Relaxed point defects in Ca2Ge7O16 (P-4b2)

Each is one defect in a periodic cell, named by the atoms that it adds and removes. Nearby atoms may have rearranged, and its site needn't be the most stable one. Unless it was free, the lattice is the bulk crystal's, which may come from another functional.

One Ca vacancy (Ca7Ge28O64), loosely relaxed in r2SCAN:
99
Lattice="0 0 9.3027 11.3725 0 0 0 11.3725 0" pbc="T T T"
Ca 3.81 1.87 0.049
Ge 1.53 4.242 0.007
Ge 4.053 9.771 -0.001
O 9.453 8.697 0.92
O 8.208 0.254 1.01
O 11.323 4.573 1.033
O 8.956 6.051 0.963
O 1.88 2.67 1.053
O 7.689 2.976 1.068
O 3.702 8.327 1.081
O 3.222 11.103 1.055
O 5.738 1.352 1.195
O 5.642 10.026 1.152
O 2.353 5.321 1.267
O 4.912 4.051 1.532
O 6.509 7.358 1.496
O 0.708 10.133 1.467
O 10.59 1.603 1.617
O 0.227 7.287 1.926
Ge 10.606 9.415 2.037
Ge 6.455 3.504 2.24
Ge 4.932 7.847 2.227
Ge 0.77 2.129 2.304
Ge 7.827 6.443 2.281
Ge 5.674 11.348 2.309
Ge 9.196 0.762 2.382
Ge 3.614 4.928 2.42
Ge 2.152 10.683 2.384
Ge 0.218 5.504 2.477
O 7.301 4.912 2.992
O 4.241 6.437 3.111
O 9.715 10.551 3.074
O 1.641 0.841 3.183
O 11.183 8.064 3.168
O 7.046 0.02 3.444
O 4.354 0.013 3.484
O 0.369 3.408 3.489
O 10.112 5.631 3.495
O 8.423 7.598 3.498
O 8.715 1.956 3.591
O 6.008 2.509 3.632
O 5.387 8.907 3.586
O 2.637 9.466 3.577
O 3.106 3.756 3.666
O 1.45 5.709 3.697
Ge 9.806 7.063 4.634
Ca 7.557 9.472 4.608
Ge 4.178 9.875 4.64
Ge 7.213 1.507 4.653
Ca 3.843 1.883 4.7
Ca 9.576 3.752 4.73
Ca 1.946 7.615 4.708
Ge 1.628 4.197 4.758
O 9.557 8.706 5.503
O 8.199 0.265 5.649
O 8.812 5.914 5.642
O 1.939 2.647 5.74
O 7.662 2.994 5.735
O 11.354 7.044 5.747
O 3.755 8.377 5.728
O 3.224 11.093 5.694
O 2.557 5.432 5.806
O 5.693 10.06 5.789
O 5.735 1.353 5.864
O 0.082 4.399 5.853
O 6.433 7.329 6.07
O 0.833 9.759 6.129
O 10.591 1.63 6.185
O 4.864 3.995 6.22
Ge 10.684 9.183 6.826
Ge 6.409 3.464 6.905
Ge 7.682 6.381 6.914
Ge 4.931 7.831 6.927
Ge 9.255 0.715 6.989
Ge 0.747 2.138 6.964
Ge 0.136 5.763 7.009
Ge 2.169 10.605 7.04
Ge 5.648 11.35 6.998
Ge 3.614 4.953 7.126
O 9.812 10.531 7.646
O 7.23 4.872 7.712
O 1.551 0.753 7.75
O 4.392 6.38 7.792
O 10.042 5.703 8.031
O 8.224 7.628 8.073
O 4.307 11.365 8.138
O 7.028 11.359 8.115
O 8.736 1.896 8.212
O 1.427 5.741 8.185
O 11.027 8.092 8.18
O 5.376 8.927 8.232
O 2.624 9.393 8.217
O 5.999 2.463 8.296
O 0.304 3.232 8.272
O 3.06 3.765 8.319
Ge 9.698 7.222 9.063
Ca 9.499 3.822 9.229
Ge 7.231 1.48 9.288
Ca 7.464 9.459 9.284

One Ca vacancy (Ca7Ge28O64, charge +4), loosely relaxed in r2SCAN:
99
Lattice="0 0 9.3027 11.3725 0 0 0 11.3725 0" pbc="T T T"
Ge 1.361 3.793 0.076
Ge 9.778 7.06 0.165
O 2.042 6.391 0.35
O 9.696 8.691 0.909
O 8.205 0.211 0.951
O 7.698 2.932 1.026
O 8.802 5.865 1.041
O 3.625 8.408 0.995
O 3.202 11.14 1.004
O 1.891 2.471 1.146
O 11.265 4.228 1.091
O 1.413 7.289 1.07
O 5.631 9.995 1.116
O 5.745 1.373 1.158
O 2.269 5.146 1.265
O 6.388 7.316 1.293
O 4.828 3.96 1.44
O 0.015 6.79 1.354
O 0.765 10.047 1.628
O 10.59 1.45 1.712
Ge 6.373 3.316 2.147
Ge 4.91 7.992 2.095
Ge 7.508 6.296 2.199
Ge 10.692 9.359 2.277
Ge 5.642 11.341 2.252
Ge 9.1 0.683 2.397
Ge 0.715 2 2.428
Ge 3.763 4.954 2.446
Ge 2.252 10.684 2.422
Ge 0.082 5.241 2.54
O 7.025 4.814 2.971
O 4.2 6.543 2.961
O 9.584 10.472 3.1
O 1.691 0.812 3.295
O 7.027 0.042 3.367
O 8.101 7.506 3.387
O 4.312 11.349 3.415
O 8.641 1.953 3.541
O 0.368 3.453 3.491
O 9.961 5.6 3.459
O 5.415 8.902 3.529
O 5.9 2.447 3.603
O 11.042 8.142 3.556
O 2.697 9.398 3.557
O 3.093 3.906 3.693
O 1.292 5.815 3.686
Ge 9.623 7.235 4.243
Ca 7.483 9.517 4.507
Ge 7.149 1.503 4.618
Ca 3.784 1.861 4.64
Ge 4.199 9.831 4.608
Ca 9.566 3.628 4.7
Ge 1.636 4.357 4.796
Ca 1.835 7.725 4.79
O 9.365 8.646 5.439
O 8.164 0.25 5.593
O 3.282 11.096 5.645
O 1.873 2.771 5.694
O 7.625 3.014 5.666
O 3.798 8.308 5.671
O 5.703 1.346 5.839
O 0.007 4.628 5.807
O 9.186 6.113 5.839
O 5.694 10.02 5.76
O 2.453 5.548 5.945
O 0.83 10.028 5.881
O 10.556 1.608 6.078
O 6.545 7.354 6.144
O 4.852 4.002 6.265
Ge 10.694 9.309 6.401
O 0.172 7.643 6.57
Ge 10.866 6.027 6.691
Ge 0.713 2.08 6.844
Ge 9.233 0.66 6.921
Ge 6.44 3.478 6.883
Ge 4.958 7.855 6.91
Ge 5.652 11.324 6.947
Ge 7.77 6.475 7.016
Ge 2.184 10.665 6.953
Ge 3.648 4.994 7.118
O 9.869 10.432 7.514
O 7.442 4.858 7.635
O 1.608 0.82 7.688
O 4.432 6.396 7.804
O 4.31 0.004 8.094
O 0.208 3.187 8.147
O 2.565 9.42 8.115
O 7.038 11.339 8.062
O 8.773 1.841 8.155
O 8.561 7.578 8.173
O 5.377 8.959 8.202
O 6.038 2.497 8.277
O 2.849 3.921 8.328
O 10.535 5.796 8.382
Ca 9.4 3.791 9.133
Ge 7.259 1.441 9.227
Ge 4.008 9.827 9.211
Ca 3.843 1.883 9.268
Ca 7.538 9.458 9.262

One Ge vacancy (Ca8Ge27O64, charge -4), loosely relaxed in r2SCAN:
99
Lattice="0 0 9.3027 11.3725 0 0 0 11.3725 0" pbc="T T T"
Ge 7.194 1.582 0.043
Ge 1.546 4.21 0.047
Ge 9.828 7.162 0.046
Ge 4.179 9.79 0.043
Ca 9.617 3.82 0.187
Ca 1.757 7.552 0.187
O 2.612 5.442 0.939
O 8.761 5.931 0.939
O 8.137 0.328 1.05
O 2.097 2.659 1.038
O 9.276 8.713 1.038
O 7.551 3.091 1.098
O 3.822 8.282 1.098
O 3.237 11.043 1.051
O 5.665 1.331 1.155
O 5.709 10.041 1.156
O 0.167 4.117 1.253
O 11.206 7.255 1.253
O 10.542 1.653 1.432
O 0.832 9.718 1.431
O 4.813 4.233 1.733
O 6.56 7.138 1.735
Ge 0.666 2.441 2.105
Ge 10.708 8.93 2.106
Ge 5.686 -0.001 2.325
Ge 9.344 0.67 2.323
Ge 6.357 3.658 2.327
Ge 5.016 7.714 2.327
Ge 2.028 10.701 2.323
Ge 3.245 5.021 2.544
Ge 8.13 6.351 2.544
O 1.454 0.873 2.916
O 9.92 10.499 2.916
O 7.342 4.854 3.218
O 4.032 6.517 3.218
O 1.57 5.518 3.397
O 9.806 5.852 3.396
O 4.355 0.021 3.495
O 7.018 11.35 3.494
O 8.776 1.864 3.551
O 6.015 2.45 3.599
O 3.026 3.59 3.612
O 8.347 7.784 3.612
O 5.358 8.922 3.6
O 2.596 9.508 3.552
O 0.245 3.074 3.71
O 11.129 8.297 3.71
Ca 9.507 3.93 4.462
Ca 1.868 7.442 4.464
Ge 7.268 1.508 4.607
Ge 1.476 4.14 4.604
Ge 9.898 7.231 4.603
Ge 4.104 9.865 4.607
Ca 3.825 1.876 4.694
Ca 7.547 9.497 4.694
O 8.187 0.29 5.705
O 1.942 2.643 5.747
O 7.69 3.006 5.7
O 2.472 5.355 5.722
O 8.902 6.017 5.722
O 3.684 8.366 5.701
O 9.431 8.728 5.746
O 3.187 11.082 5.706
O 5.741 1.349 5.832
O 11.345 4.358 5.799
O 0.028 7.015 5.799
O 5.632 10.023 5.832
O 4.899 4.025 6.141
O 6.475 7.347 6.14
O 10.629 1.475 6.267
O 0.744 9.898 6.267
Ge 0.77 2.114 6.949
Ge 6.447 3.521 6.872
Ge 4.927 7.851 6.872
Ge 10.603 9.258 6.949
Ge 5.686 0 6.976
Ge 3.572 4.917 7.004
Ge 0 5.686 6.976
Ge 7.801 6.455 7.003
Ge 9.207 0.76 7.081
Ge 2.166 10.612 7.081
O 7.163 4.942 7.686
O 4.211 6.43 7.686
O 1.662 0.788 7.812
O 9.711 10.584 7.811
O 7.036 0.055 8.121
O 4.337 11.317 8.121
O 5.977 2.5 8.247
O 0.331 3.215 8.23
O 3.043 3.744 8.207
O 1.33 5.713 8.153
O 10.043 5.658 8.153
O 8.331 7.628 8.206
O 11.042 8.158 8.23
O 5.396 8.872 8.247
O 8.693 2.003 8.252
O 2.68 9.369 8.252
Ca 3.811 1.861 9.259
Ca 7.562 9.512 9.258

One Ge vacancy (Ca8Ge27O64, charge -2), loosely relaxed in r2SCAN:
99
Lattice="0 0 9.3027 11.3725 0 0 0 11.3725 0" pbc="T T T"
Ge 7.174 1.532 0.064
Ca 3.786 1.962 0.106
Ca 9.503 3.843 0.072
Ca 1.871 7.527 0.071
Ca 7.586 9.409 0.106
Ge 4.199 9.84 0.064
O 0.014 4.968 0.908
O 2.663 5.438 0.864
O 8.711 5.933 0.864
O 11.359 6.404 0.907
O 8.152 0.29 1.08
O 1.811 2.819 1.056
O 7.584 3.024 1.148
O 3.788 8.348 1.148
O 9.562 8.552 1.056
O 3.22 11.081 1.08
O 5.67 1.322 1.215
O 5.702 10.049 1.215
O 10.538 1.716 1.461
O 0.834 9.656 1.461
O 4.785 4.102 1.676
O 6.589 7.27 1.677
Ge 9.254 0.81 2.349
Ge 0.72 2.133 2.262
Ge 6.352 3.624 2.331
Ge 5.021 7.748 2.331
Ge 10.653 9.238 2.262
Ge 2.118 10.561 2.349
Ge 5.686 -0.001 2.398
Ge 3.267 4.969 2.486
Ge 8.107 6.403 2.486
O 1.463 0.699 3.011
O 9.91 10.672 3.011
O 7.282 4.916 3.149
O 4.091 6.456 3.149
O 1.595 5.48 3.306
O 9.778 5.891 3.306
O 4.332 0.01 3.544
O 3 3.499 3.533
O 8.374 7.873 3.533
O 7.041 11.362 3.544
O 8.754 1.933 3.618
O 0.204 3.14 3.581
O 11.169 8.232 3.582
O 2.619 9.439 3.618
O 6.02 2.465 3.653
O 5.353 8.907 3.654
Ca 9.434 4.004 4.443
Ca 1.939 7.367 4.443
Ge 1.49 4.115 4.54
Ge 9.883 7.256 4.54
Ge 7.258 1.518 4.688
Ge 4.114 9.853 4.688
Ca 3.869 1.907 4.789
Ca 7.504 9.465 4.79
O 2.535 5.307 5.615
O 8.838 6.064 5.615
O 1.877 2.62 5.709
O 7.686 3.027 5.749
O 11.348 4.349 5.705
O 0.026 7.022 5.704
O 3.687 8.345 5.749
O 9.495 8.751 5.709
O 8.191 0.282 5.752
O 3.181 11.09 5.752
O 5.761 1.342 5.898
O 5.611 10.029 5.898
O 4.897 4.014 6.196
O 6.476 7.357 6.196
O 10.634 1.464 6.329
O 0.739 9.908 6.328
Ge 6.447 3.528 6.929
Ge 0 5.686 6.858
Ge 4.926 7.843 6.929
Ge 0.758 2.144 6.991
Ge 3.542 4.922 6.991
Ge 7.831 6.449 6.991
Ge 10.614 9.227 6.991
Ge 5.686 0 7.05
Ge 9.224 0.714 7.125
Ge 2.149 10.657 7.124
O 7.209 4.945 7.719
O 4.163 6.426 7.718
O 1.657 0.838 7.869
O 9.715 10.533 7.869
O 9.973 5.623 7.952
O 1.4 5.747 7.952
O 4.342 0.011 8.202
O 2.977 3.712 8.167
O 8.396 7.659 8.166
O 7.03 11.36 8.202
O 8.682 1.95 8.29
O 5.977 2.501 8.303
O 0.268 3.289 8.252
O 11.105 8.081 8.251
O 5.396 8.869 8.303
O 2.69 9.422 8.29
Ge 1.523 4.331 9.231
Ge 9.85 7.04 9.231

One Ge vacancy (Ca8Ge27O64), loosely relaxed in r2SCAN:
99
Lattice="0 0 9.3027 11.3725 0 0 0 11.3725 0" pbc="T T T"
Ca 9.574 3.779 0.086
Ca 1.8 7.591 0.085
O 8.152 0.297 1.026
O 0.025 4.968 0.966
O 2.598 5.482 1.001
O 8.775 5.889 1.001
O 11.348 6.403 0.966
O 3.22 11.075 1.026
O 1.859 2.823 1.124
O 7.644 3.002 1.086
O 3.728 8.37 1.086
O 9.514 8.547 1.124
O 5.671 1.348 1.165
O 5.701 10.023 1.166
O 10.553 1.69 1.494
O 0.82 9.68 1.495
O 4.967 4.142 1.615
O 6.406 7.229 1.615
Ge 5.686 -0.001 2.325
Ge 9.219 0.798 2.333
Ge 0.727 2.116 2.291
Ge 6.485 3.532 2.317
Ge 4.888 7.84 2.317
Ge 10.645 9.255 2.291
Ge 2.154 10.573 2.333
Ge 3.57 4.958 2.358
Ge 7.803 6.413 2.358
O 1.543 0.719 3.034
O 9.829 10.652 3.034
O 7.378 4.866 3.156
O 3.995 6.506 3.155
O 4.338 0.014 3.485
O 2.862 3.828 3.526
O 8.511 7.544 3.526
O 7.035 11.357 3.484
O 8.689 1.958 3.563
O 5.984 2.465 3.624
O 0.203 3.089 3.647
O 11.169 8.283 3.649
O 5.389 8.906 3.624
O 2.684 9.414 3.564
O 0.718 5.66 3.684
O 10.656 5.712 3.683
Ca 9.467 3.886 4.564
Ca 1.907 7.485 4.564
Ge 7.22 1.491 4.664
Ca 3.811 1.952 4.669
Ge 1.362 4.143 4.659
Ge 10.011 7.228 4.659
Ca 7.562 9.42 4.669
Ge 4.153 9.881 4.665
O 2.439 5.378 5.61
O 8.934 5.993 5.61
O 8.194 0.276 5.698
O 1.91 2.679 5.734
O 7.634 3.012 5.714
O 3.738 8.36 5.714
O 9.462 8.691 5.735
O 3.179 11.095 5.699
O 5.702 1.337 5.821
O 5.671 10.034 5.822
O 11.308 4.268 5.918
O 0.065 7.102 5.918
O 4.835 4.007 6.135
O 6.538 7.364 6.135
O 10.642 1.493 6.294
O 0.729 9.88 6.295
Ge 6.398 3.546 6.881
Ge 4.975 7.825 6.881
Ge 5.687 -0.001 6.976
Ge 0.75 2.177 6.996
Ge 3.509 4.936 6.955
Ge 0 5.686 6.976
Ge 7.864 6.436 6.956
Ge 10.622 9.195 6.997
Ge 9.233 0.711 7.071
Ge 2.139 10.66 7.071
O 7.179 4.956 7.658
O 4.193 6.416 7.658
O 1.679 0.852 7.817
O 9.693 10.52 7.818
O 9.956 5.621 8.035
O 1.417 5.749 8.034
O 7.024 0.015 8.131
O 4.349 11.356 8.131
O 8.698 1.948 8.238
O 3.006 3.776 8.218
O 8.367 7.595 8.218
O 2.674 9.424 8.238
O 5.963 2.507 8.254
O 0.308 3.246 8.342
O 11.065 8.125 8.342
O 5.41 8.864 8.254
Ge 7.177 1.533 9.288
Ca 3.734 1.875 9.282
Ge 1.543 4.324 9.294
Ge 9.83 7.047 9.294
Ca 7.638 9.497 9.282
Ge 4.195 9.838 9.288

One Ge vacancy (Ca8Ge27O64, charge +2), loosely relaxed in r2SCAN:
99
Lattice="0 0 9.3027 11.3725 0 0 0 11.3725 0" pbc="T T T"
Ge 7.156 1.569 0.018
Ge 4.203 9.819 0.002
Ca 9.533 3.787 0.118
Ca 1.816 7.602 0.071
O 8.146 0.327 1.032
O 2.501 5.409 1.03
O 8.752 5.95 1.045
O 11.291 6.606 1.038
O 3.209 11.052 1.023
O 1.899 2.819 1.089
O 7.619 3.046 1.106
O 3.722 8.352 1.093
O 9.427 8.603 1.114
O 5.661 1.352 1.175
O 5.694 10.03 1.173
O 10.552 1.755 1.465
O 0.809 9.591 1.505
O 4.978 4.209 1.644
O 11.203 5.344 1.598
O 6.359 7.206 1.671
Ge 5.68 0.003 2.332
Ge 9.248 0.806 2.311
Ge 0.752 2.096 2.253
Ge 10.607 9.239 2.274
Ge 2.13 10.538 2.311
Ge 6.483 3.575 2.355
Ge 3.54 4.931 2.392
Ge 7.771 6.45 2.415
Ge 4.841 7.825 2.357
O 1.51 0.685 2.994
O 9.883 10.674 3.024
O 11.02 5.528 3.066
O 7.431 4.878 3.203
O 3.893 6.505 3.163
O 4.334 0.018 3.491
O 7.03 11.357 3.489
O 8.721 1.943 3.56
O 6.005 2.469 3.632
O 0.253 3.074 3.625
O 2.906 3.749 3.55
O 0.919 5.613 3.622
O 8.493 7.598 3.577
O 11.084 8.194 3.633
O 5.356 8.906 3.642
O 2.655 9.419 3.575
Ge 7.245 1.48 4.648
Ca 9.467 3.853 4.551
Ca 1.908 7.51 4.594
Ca 3.837 1.917 4.69
Ge 1.417 4.055 4.686
Ca 7.504 9.471 4.687
Ge 4.124 9.901 4.664
Ge 9.908 7.459 4.82
O 2.429 5.351 5.617
O 8.989 6.045 5.608
O 8.203 0.271 5.709
O 7.697 2.983 5.708
O 3.711 8.386 5.723
O 3.161 11.12 5.701
O 5.733 1.363 5.841
O 1.903 2.636 5.789
O 11.301 4.314 5.849
O 9.442 8.865 5.846
O 5.641 10.037 5.845
O 0.026 7.063 5.871
O 4.931 4.021 6.027
O 6.522 7.37 6.081
O 10.599 1.549 6.357
O 0.731 9.915 6.36
Ge 3.643 4.946 6.847
Ge 6.437 3.492 6.856
Ge 7.806 6.434 6.924
Ge 4.977 7.875 6.862
Ge 5.69 0.015 6.984
Ge 0.739 2.129 7.045
Ge 11.347 5.674 6.985
Ge 9.169 0.762 7.113
Ge 10.623 9.34 7.123
Ge 2.181 10.675 7.108
O 7.218 4.926 7.613
O 4.217 6.427 7.611
O 1.672 0.845 7.889
O 9.697 10.628 7.942
O 7.037 0.057 8.128
O 3.167 3.764 8.122
O 9.987 5.624 8.118
O 1.367 5.722 8.094
O 4.337 11.337 8.121
O 8.31 7.599 8.18
O 2.689 9.407 8.245
O 8.659 2.021 8.26
O 5.947 2.528 8.261
O 11.027 8.122 8.349
O 5.424 8.857 8.266
O 0.348 3.314 8.36
Ge 1.762 4.232 9.149
Ca 3.774 1.828 9.284
Ge 9.729 7.114 9.282
Ca 7.593 9.533 9.278

One Ge vacancy (Ca8Ge27O64, charge -3, atomic moments summing to 0.9 μB), loosely relaxed in r2SCAN:
99
Lattice="0 0 9.3027 11.3725 0 0 0 11.3725 0" pbc="T T T"
Ge 7.188 1.588 0.041
Ge 1.576 4.216 0.029
Ge 9.795 7.153 0.025
Ge 4.185 9.784 0.04
Ca 9.605 3.816 0.176
Ca 1.771 7.551 0.178
O 2.614 5.444 0.947
O 8.759 5.928 0.947
O 8.14 0.335 1.045
O 2.098 2.671 1.039
O 9.277 8.697 1.039
O 3.232 11.035 1.044
O 7.557 3.095 1.099
O 3.817 8.277 1.097
O 5.664 1.334 1.157
O 5.709 10.038 1.157
O 0.188 4.154 1.263
O 11.182 7.216 1.263
O 10.546 1.683 1.426
O 0.824 9.687 1.426
O 4.837 4.243 1.745
O 6.537 7.135 1.743
Ge 0.689 2.404 2.121
Ge 10.681 8.973 2.125
Ge 5.687 0 2.325
Ge 9.341 0.694 2.312
Ge 6.38 3.657 2.339
Ge 4.993 7.718 2.338
Ge 2.03 10.679 2.311
Ge 3.282 4.998 2.529
Ge 8.087 6.378 2.525
O 1.444 0.849 2.905
O 9.924 10.522 2.908
O 7.373 4.862 3.224
O 4.003 6.513 3.224
O 1.532 5.499 3.387
O 9.843 5.877 3.387
O 4.352 0.022 3.493
O 7.021 11.35 3.493
O 8.781 1.87 3.552
O 6.024 2.455 3.605
O 3.014 3.589 3.611
O 8.363 7.782 3.611
O 5.352 8.919 3.605
O 2.592 9.502 3.551
O 0.241 3.073 3.703
O 11.131 8.3 3.703
Ca 9.508 3.916 4.472
Ca 1.871 7.454 4.474
Ge 7.274 1.501 4.61
Ge 1.469 4.11 4.621
Ge 9.906 7.265 4.625
Ge 4.099 9.87 4.609
Ca 3.837 1.877 4.704
Ca 7.536 9.495 4.705
O 8.194 0.284 5.706
O 7.696 3.002 5.698
O 2.461 5.353 5.699
O 8.913 6.019 5.695
O 3.68 8.37 5.698
O 3.178 11.086 5.706
O 5.748 1.349 5.833
O 1.935 2.632 5.759
O 11.341 4.352 5.805
O 0.034 7.022 5.808
O 9.437 8.739 5.762
O 5.626 10.023 5.833
O 4.898 4.017 6.12
O 6.478 7.357 6.118
O 10.629 1.475 6.29
O 0.742 9.896 6.292
Ge 6.445 3.514 6.862
Ge 4.93 7.858 6.862
Ge 5.687 -0.001 6.976
Ge 0.768 2.106 6.974
Ge 3.579 4.918 6.978
Ge 0.002 5.685 6.976
Ge 7.795 6.454 6.975
Ge 10.605 9.264 6.977
Ge 9.2 0.756 7.091
Ge 2.173 10.614 7.091
O 7.164 4.944 7.661
O 4.211 6.429 7.663
O 1.671 0.789 7.832
O 9.701 10.58 7.834
O 7.036 0.061 8.12
O 1.335 5.718 8.148
O 10.037 5.653 8.145
O 4.337 11.31 8.12
O 5.973 2.509 8.247
O 3.054 3.75 8.193
O 8.32 7.622 8.19
O 5.402 8.864 8.247
O 8.689 2.007 8.254
O 0.334 3.225 8.254
O 11.04 8.146 8.258
O 2.684 9.362 8.255
Ca 3.809 1.849 9.248
Ca 7.564 9.523 9.248

One Ge vacancy (Ca8Ge27O64, charge -1, atomic moments summing to 0.9 μB), loosely relaxed in r2SCAN:
99
Lattice="0 0 9.3027 11.3725 0 0 0 11.3725 0" pbc="T T T"
Ge 7.161 1.537 0.06
Ca 3.786 1.925 0.09
Ca 9.466 3.813 0.06
Ca 1.907 7.557 0.059
Ca 7.586 9.445 0.09
Ge 4.211 9.834 0.061
O 0.025 5.006 0.944
O 2.649 5.454 0.885
O 8.724 5.918 0.885
O 11.348 6.365 0.943
O 8.146 0.299 1.074
O 1.831 2.844 1.07
O 7.567 3.036 1.138
O 3.805 8.336 1.139
O 9.542 8.527 1.07
O 3.227 11.072 1.075
O 5.664 1.325 1.215
O 5.708 10.046 1.215
O 10.531 1.748 1.453
O 0.841 9.624 1.451
O 4.79 4.133 1.691
O 6.582 7.239 1.694
Ge 9.255 0.811 2.339
Ge 0.719 2.134 2.253
Ge 6.351 3.626 2.34
Ge 5.022 7.747 2.341
Ge 10.653 9.237 2.253
Ge 2.117 10.56 2.339
Ge 5.686 -0.001 2.397
Ge 3.281 4.972 2.501
Ge 8.092 6.4 2.502
O 1.457 0.699 2.99
O 9.916 10.672 2.99
O 7.312 4.898 3.165
O 4.06 6.473 3.165
O 1.579 5.464 3.296
O 9.794 5.907 3.296
O 4.33 0.01 3.54
O 7.043 11.361 3.54
O 8.763 1.931 3.61
O 0.205 3.146 3.576
O 3.008 3.514 3.556
O 8.366 7.859 3.556
O 11.169 8.226 3.575
O 2.609 9.441 3.61
O 6.023 2.463 3.652
O 5.349 8.909 3.654
Ca 9.439 3.992 4.45
Ca 1.935 7.379 4.449
Ge 1.494 4.101 4.552
Ge 9.88 7.271 4.552
Ge 7.269 1.514 4.679
Ge 4.102 9.858 4.679
Ca 3.873 1.901 4.784
Ca 7.5 9.47 4.784
O 2.509 5.318 5.627
O 8.864 6.054 5.626
O 8.204 0.274 5.744
O 1.877 2.623 5.727
O 7.706 3.014 5.744
O 11.352 4.344 5.725
O 0.022 7.026 5.724
O 3.665 8.358 5.744
O 9.496 8.748 5.727
O 3.168 11.098 5.745
O 5.77 1.345 5.895
O 5.602 10.026 5.896
O 4.922 4.012 6.143
O 6.45 7.359 6.142
O 10.627 1.48 6.366
O 0.745 9.891 6.366
Ge 6.453 3.504 6.908
Ge 3.596 4.931 6.942
Ge 0 5.686 6.872
Ge 7.777 6.441 6.94
Ge 4.92 7.868 6.908
Ge 5.686 0 7.041
Ge 0.756 2.152 7.009
Ge 10.617 9.219 7.009
Ge 9.214 0.703 7.133
Ge 2.158 10.668 7.134
O 7.196 4.94 7.691
O 4.175 6.432 7.692
O 1.666 0.851 7.884
O 9.707 10.52 7.883
O 9.993 5.619 8
O 1.38 5.752 8
O 3.046 3.724 8.14
O 8.328 7.647 8.139
O 4.343 0.003 8.192
O 7.03 11.368 8.192
O 8.674 1.949 8.29
O 5.966 2.504 8.295
O 0.301 3.32 8.29
O 11.072 8.05 8.289
O 5.406 8.867 8.295
O 2.698 9.422 8.29
Ge 1.634 4.308 9.197
Ge 9.739 7.063 9.197

One Ge vacancy (Ca8Ge27O64, charge +1, atomic moments summing to 0.9 μB), loosely relaxed in r2SCAN:
99
Lattice="0 0 9.3027 11.3725 0 0 0 11.3725 0" pbc="T T T"
Ca 9.549 3.767 0.071
Ca 1.825 7.603 0.07
O 8.147 0.301 1.023
O 0.038 4.998 0.984
O 2.592 5.475 1.018
O 8.781 5.896 1.019
O 11.335 6.373 0.984
O 3.225 11.071 1.023
O 1.869 2.827 1.118
O 7.639 3.007 1.088
O 3.733 8.365 1.088
O 9.503 8.544 1.118
O 5.669 1.348 1.167
O 5.704 10.023 1.167
O 10.546 1.713 1.481
O 0.826 9.658 1.482
O 4.976 4.155 1.629
O 6.397 7.217 1.629
Ge 5.686 -0.001 2.325
Ge 9.219 0.804 2.321
Ge 0.729 2.106 2.273
Ge 6.492 3.534 2.329
Ge 4.881 7.838 2.328
Ge 10.643 9.265 2.274
Ge 2.153 10.567 2.321
Ge 3.58 4.957 2.375
Ge 7.793 6.415 2.376
O 1.532 0.71 3.02
O 9.841 10.661 3.02
O 7.4 4.86 3.17
O 3.973 6.512 3.168
O 4.338 0.017 3.483
O 2.859 3.816 3.531
O 8.514 7.556 3.531
O 7.035 11.355 3.483
O 8.693 1.952 3.562
O 5.988 2.461 3.626
O 0.211 3.094 3.631
O 11.162 8.277 3.631
O 5.385 8.91 3.627
O 2.68 9.419 3.562
O 0.686 5.648 3.664
O 10.687 5.723 3.663
Ca 9.454 3.858 4.582
Ca 1.92 7.512 4.581
Ge 7.223 1.48 4.66
Ca 3.821 1.936 4.671
Ge 1.38 4.077 4.682
Ge 9.993 7.294 4.683
Ca 7.552 9.436 4.671
Ge 4.149 9.891 4.661
O 2.411 5.364 5.603
O 8.962 6.007 5.604
O 8.199 0.268 5.698
O 7.642 2.997 5.713
O 3.73 8.375 5.713
O 3.174 11.104 5.698
O 5.708 1.34 5.826
O 1.906 2.642 5.758
O 9.467 8.728 5.759
O 5.665 10.031 5.826
O 11.309 4.282 5.896
O 0.065 7.089 5.895
O 4.848 4.012 6.101
O 6.525 7.36 6.102
O 10.63 1.505 6.321
O 0.741 9.867 6.321
Ge 6.398 3.527 6.869
Ge 3.535 4.939 6.923
Ge 7.838 6.433 6.923
Ge 4.975 7.844 6.869
Ge 5.686 -0.001 6.977
Ge 0.747 2.149 7.03
Ge 0 5.686 6.976
Ge 10.625 9.223 7.03
Ge 9.213 0.712 7.084
Ge 2.158 10.659 7.083
O 7.191 4.944 7.631
O 4.181 6.428 7.63
O 1.674 0.836 7.851
O 9.698 10.535 7.851
O 7.027 0.022 8.127
O 9.969 5.62 8.055
O 1.405 5.751 8.054
O 4.346 11.35 8.127
O 8.683 1.957 8.24
O 3.041 3.781 8.194
O 8.332 7.59 8.195
O 2.689 9.415 8.24
O 5.954 2.512 8.255
O 0.322 3.274 8.347
O 11.051 8.096 8.346
O 5.419 8.859 8.255
Ge 7.167 1.537 9.292
Ca 3.749 1.866 9.281
Ge 1.605 4.308 9.27
Ge 9.768 7.063 9.27
Ca 7.623 9.506 9.281
Ge 4.205 9.834 9.292
